Relaxed structures from a DFT study of these cases:
- Zn in place of one Co atom 0.1 Å below the Co/Si-terminated CoSi(100) surface
- Zn in place of one Co atom 0.9 Å below the Co/Si-terminated CoSi(100) surface
- Zn in place of one Co atom 3.0 Å below the Co/Si-terminated CoSi(100) surface
- Zn in place of one Co atom 4.3 Å below the Co/Si-terminated CoSi(100) surface

They can include metastable forms, forms that only their symmetry keeps from distorting, and reference structures, such as a clean host or a free molecule. Many lattices were held, and may come from another functional. Learned potentials proposed many of the starting structures, and made any amorphous part.

A slab (39 Co, 40 Si and 1 Zn atoms), relaxed in rev-vdW-DF2 with the first 24 atoms held:
80
Lattice="8.833 0 0 0 8.833 0 0 0 23.3" pbc="T T F"
Co 3.776 1.568 5.5
Co 8.193 1.568 5.5
Co 3.776 5.985 5.5
Co 8.193 5.985 5.5
Si 2.903 3.722 5.555
Si 7.319 3.722 5.555
Si 2.903 8.139 5.555
Si 7.319 8.139 5.555
Si 1.514 1.514 6.374
Si 5.93 1.514 6.374
Co 0.64 3.776 6.428
Co 5.056 3.776 6.428
Si 1.514 5.93 6.374
Si 5.93 5.93 6.374
Co 0.64 8.193 6.428
Co 5.056 8.193 6.428
Co 2.848 2.848 7.708
Co 7.265 2.848 7.708
Co 2.848 7.265 7.708
Co 7.265 7.265 7.708
Si 3.722 0.695 7.763
Si 8.139 0.695 7.763
Si 3.722 5.111 7.763
Si 8.139 5.111 7.763
Co 1.575 0.629 8.63
Co 5.992 0.63 8.634
Si 0.686 2.891 8.561
Si 5.106 2.892 8.564
Co 1.574 5.051 8.629
Co 5.992 5.05 8.632
Si 0.686 7.307 8.566
Si 5.104 7.309 8.565
Co 3.777 1.553 9.921
Co 8.193 1.553 9.923
Co 3.776 5.973 9.922
Co 8.193 5.972 9.929
Si 2.908 3.712 9.962
Si 7.318 3.712 9.971
Si 2.902 8.124 9.974
Si 7.319 8.124 9.978
Si 1.516 1.501 10.772
Si 5.932 1.503 10.786
Co 0.643 3.769 10.811
Co 5.059 3.76 10.822
Si 1.514 5.919 10.788
Si 5.932 5.925 10.786
Co 0.642 8.171 10.837
Co 5.056 8.177 10.836
Co 2.852 2.846 12.106
Co 7.261 2.84 12.121
Co 2.831 7.248 12.129
Co 7.271 7.253 12.134
Si 3.725 0.672 12.191
Si 8.136 0.663 12.205
Si 3.723 5.097 12.185
Si 8.151 5.085 12.221
Si 0.696 2.862 12.923
Co 1.57 0.647 12.998
Co 5.99 0.654 13.025
Si 5.104 2.892 12.986
Co 5.975 5.081 13.004
Si 0.689 7.289 13.01
Si 5.117 7.314 13.005
Co 1.568 5.007 13.059
Co 3.719 1.576 14.316
Co 8.215 1.626 14.322
Co 3.733 5.993 14.316
Co 8.187 5.935 14.372
Si 2.929 3.747 14.493
Si 7.215 3.717 14.454
Si 2.909 8.173 14.533
Si 7.31 8.151 14.545
Co 5.081 3.777 15.112
Co 0.662 8.209 15.106
Co 5.11 8.202 15.116
Si 1.535 1.484 15.197
Si 5.892 1.583 15.196
Si 5.899 5.992 15.191
Si 1.561 6.124 15.225
Zn 0.562 3.862 15.469

A slab (39 Co, 40 Si and 1 Zn atoms), relaxed in rev-vdW-DF2 with the first 24 atoms held:
80
Lattice="8.833 0 0 0 8.833 0 0 0 23.3" pbc="T T F"
Co 3.776 1.568 5.5
Co 8.193 1.568 5.5
Co 3.776 5.985 5.5
Co 8.193 5.985 5.5
Si 2.903 3.722 5.555
Si 7.319 3.722 5.555
Si 2.903 8.139 5.555
Si 7.319 8.139 5.555
Si 1.514 1.514 6.374
Si 5.93 1.514 6.374
Co 0.64 3.776 6.428
Co 5.056 3.776 6.428
Si 1.514 5.93 6.374
Si 5.93 5.93 6.374
Co 0.64 8.193 6.428
Co 5.056 8.193 6.428
Co 2.848 2.848 7.708
Co 7.265 2.848 7.708
Co 2.848 7.265 7.708
Co 7.265 7.265 7.708
Si 3.722 0.695 7.763
Si 8.139 0.695 7.763
Si 3.722 5.111 7.763
Si 8.139 5.111 7.763
Co 1.576 0.632 8.634
Co 5.991 0.63 8.63
Si 0.691 2.891 8.568
Si 5.104 2.895 8.564
Co 1.575 5.048 8.63
Co 5.992 5.048 8.631
Si 0.69 7.308 8.563
Si 5.102 7.309 8.566
Co 3.778 1.558 9.918
Co 8.201 1.55 9.92
Co 3.773 5.974 9.921
Co 8.197 5.968 9.921
Si 2.899 3.706 9.972
Si 7.319 3.706 9.973
Si 2.909 8.139 9.985
Si 7.318 8.122 9.969
Si 1.522 1.495 10.807
Si 5.929 1.506 10.774
Co 0.647 3.751 10.837
Co 5.05 3.757 10.838
Si 1.518 5.921 10.782
Si 5.924 5.916 10.783
Co 0.648 8.174 10.829
Co 5.056 8.185 10.831
Co 2.872 2.826 12.132
Co 7.248 2.826 12.109
Co 7.245 7.245 12.114
Co 2.842 7.267 12.129
Si 8.147 0.659 12.172
Si 3.731 5.1 12.189
Si 8.13 5.07 12.184
Si 3.752 0.705 12.273
Co 5.989 0.65 13.002
Si 5.059 2.821 13.024
Si 0.736 2.863 13.003
Co 5.979 5.043 13.006
Co 1.569 5.068 12.992
Si 0.678 7.298 12.981
Si 5.1 7.32 13.002
Co 1.603 0.632 13.084
Co 8.15 1.556 14.261
Co 3.741 5.976 14.318
Co 8.115 5.963 14.298
Si 2.907 3.75 14.447
Si 7.304 3.733 14.514
Si 7.251 8.122 14.524
Si 2.838 8.1 14.612
Si 6.018 1.591 15.125
Co 5.06 3.717 15.091
Co 0.681 3.772 15.079
Co 0.599 8.15 15.076
Co 5.048 8.228 15.112
Si 1.446 5.986 15.158
Si 5.884 5.986 15.16
Si 1.288 1.516 15.33
Zn 3.694 1.5 15.749

A slab (39 Co, 40 Si and 1 Zn atoms), relaxed in rev-vdW-DF2 with the first 24 atoms held:
80
Lattice="8.833 0 0 0 8.833 0 0 0 23.3" pbc="T T F"
Co 3.776 1.568 5.5
Co 8.193 1.568 5.5
Co 3.776 5.985 5.5
Co 8.193 5.985 5.5
Si 2.903 3.722 5.555
Si 7.319 3.722 5.555
Si 2.903 8.139 5.555
Si 7.319 8.139 5.555
Si 1.514 1.514 6.374
Si 5.93 1.514 6.374
Co 0.64 3.776 6.428
Co 5.056 3.776 6.428
Si 1.514 5.93 6.374
Si 5.93 5.93 6.374
Co 0.64 8.193 6.428
Co 5.056 8.193 6.428
Co 2.848 2.848 7.708
Co 7.265 2.848 7.708
Co 2.848 7.265 7.708
Co 7.265 7.265 7.708
Si 3.722 0.695 7.763
Si 8.139 0.695 7.763
Si 3.722 5.111 7.763
Si 8.139 5.111 7.763
Co 1.572 0.621 8.647
Co 5.976 0.646 8.624
Si 0.686 2.892 8.563
Si 5.102 2.892 8.566
Co 5.998 5.041 8.63
Co 1.566 5.053 8.642
Si 0.689 7.301 8.576
Si 5.102 7.305 8.559
Co 3.788 1.548 9.932
Co 8.198 1.558 9.929
Co 3.772 5.977 9.915
Si 7.321 8.139 9.89
Si 2.909 3.711 9.972
Si 7.316 3.705 9.979
Co 8.169 5.983 9.968
Si 2.913 8.134 9.97
Si 1.535 1.506 10.787
Si 5.943 1.495 10.803
Co 0.657 3.747 10.826
Co 5.057 3.755 10.84
Si 1.498 5.925 10.801
Si 5.911 5.905 10.769
Co 0.583 8.18 10.906
Co 5.107 8.152 10.85
Co 2.863 2.853 12.13
Co 2.862 7.269 12.091
Si 3.76 0.696 12.194
Si 8.225 0.817 12.232
Co 7.25 2.857 12.152
Si 8.176 4.993 12.226
Si 3.733 5.102 12.201
Zn 7.308 7.335 12.27
Co 6.056 0.612 13.036
Co 1.618 0.682 13.029
Si 0.739 2.912 13.039
Si 5.125 2.919 13.023
Co 1.592 5.08 13.035
Co 6.005 5.128 12.996
Si 0.86 7.338 13.107
Si 4.988 7.342 13.057
Co 3.759 1.588 14.317
Co 3.711 5.991 14.348
Co 8.182 6.058 14.286
Co 8.155 1.608 14.37
Si 2.913 3.75 14.563
Si 7.324 3.791 14.581
Si 2.906 8.195 14.643
Si 7.318 8.239 14.834
Co 0.697 3.808 15.135
Co 5.119 3.81 15.125
Si 1.502 1.613 15.215
Si 5.9 1.602 15.203
Si 1.48 6.009 15.247
Si 5.902 6.03 15.176
Co 0.708 8.246 15.164
Co 5.098 8.216 15.163

A slab (39 Co, 40 Si and 1 Zn atoms), relaxed in rev-vdW-DF2 with the first 24 atoms held:
80
Lattice="8.833 0 0 0 8.833 0 0 0 23.3" pbc="T T F"
Co 3.776 1.568 5.5
Co 8.193 1.568 5.5
Co 3.776 5.985 5.5
Co 8.193 5.985 5.5
Si 2.903 3.722 5.555
Si 7.319 3.722 5.555
Si 2.903 8.139 5.555
Si 7.319 8.139 5.555
Si 1.514 1.514 6.374
Si 5.93 1.514 6.374
Co 0.64 3.776 6.428
Co 5.056 3.776 6.428
Si 1.514 5.93 6.374
Si 5.93 5.93 6.374
Co 0.64 8.193 6.428
Co 5.056 8.193 6.428
Co 2.848 2.848 7.708
Co 7.265 2.848 7.708
Co 2.848 7.265 7.708
Co 7.265 7.265 7.708
Si 3.722 0.695 7.763
Si 8.139 0.695 7.763
Si 3.722 5.111 7.763
Si 8.139 5.111 7.763
Si 5.104 7.252 8.463
Co 1.557 0.652 8.634
Si 0.688 2.901 8.57
Si 5.09 2.876 8.561
Co 5.985 5.026 8.629
Si 0.692 7.295 8.555
Co 5.984 0.58 8.707
Co 1.593 5.054 8.655
Co 8.197 1.56 9.939
Co 3.837 6.04 9.947
Co 8.215 5.951 9.942
Si 7.442 8.122 9.926
Co 3.787 1.511 9.964
Si 2.899 3.704 9.983
Si 7.343 3.705 9.972
Si 2.79 8.126 9.968
Si 1.504 1.515 10.821
Si 5.949 1.623 10.809
Co 5.025 3.758 10.846
Si 5.997 5.792 10.806
Si 1.53 5.919 10.826
Zn 5.081 8.152 10.846
Co 0.647 3.767 10.852
Co 0.646 8.176 10.882
Co 2.827 2.865 12.148
Co 2.879 7.299 12.145
Co 7.184 7.267 12.089
Si 8.113 0.683 12.224
Co 7.26 2.874 12.169
Si 3.729 5.123 12.235
Si 8.149 5.105 12.236
Si 3.677 0.727 12.278
Co 5.944 0.647 13.009
Si 0.687 2.917 13.038
Si 5.092 2.918 13.045
Co 1.572 5.092 13.045
Si 0.697 7.327 13.045
Co 1.547 0.665 13.061
Co 5.982 5.082 13.061
Si 5.116 7.303 13.177
Co 8.129 1.586 14.339
Co 8.128 6.023 14.335
Co 3.717 1.599 14.378
Co 3.703 5.991 14.379
Si 2.879 3.758 14.587
Si 7.297 3.759 14.581
Si 2.888 8.183 14.611
Si 7.296 8.19 14.588
Co 0.663 3.813 15.142
Co 0.668 8.226 15.147
Si 1.452 1.61 15.226
Si 5.889 1.608 15.221
Co 5.087 3.804 15.156
Si 1.45 6.027 15.222
Co 5.098 8.234 15.211
Si 5.884 6.002 15.271
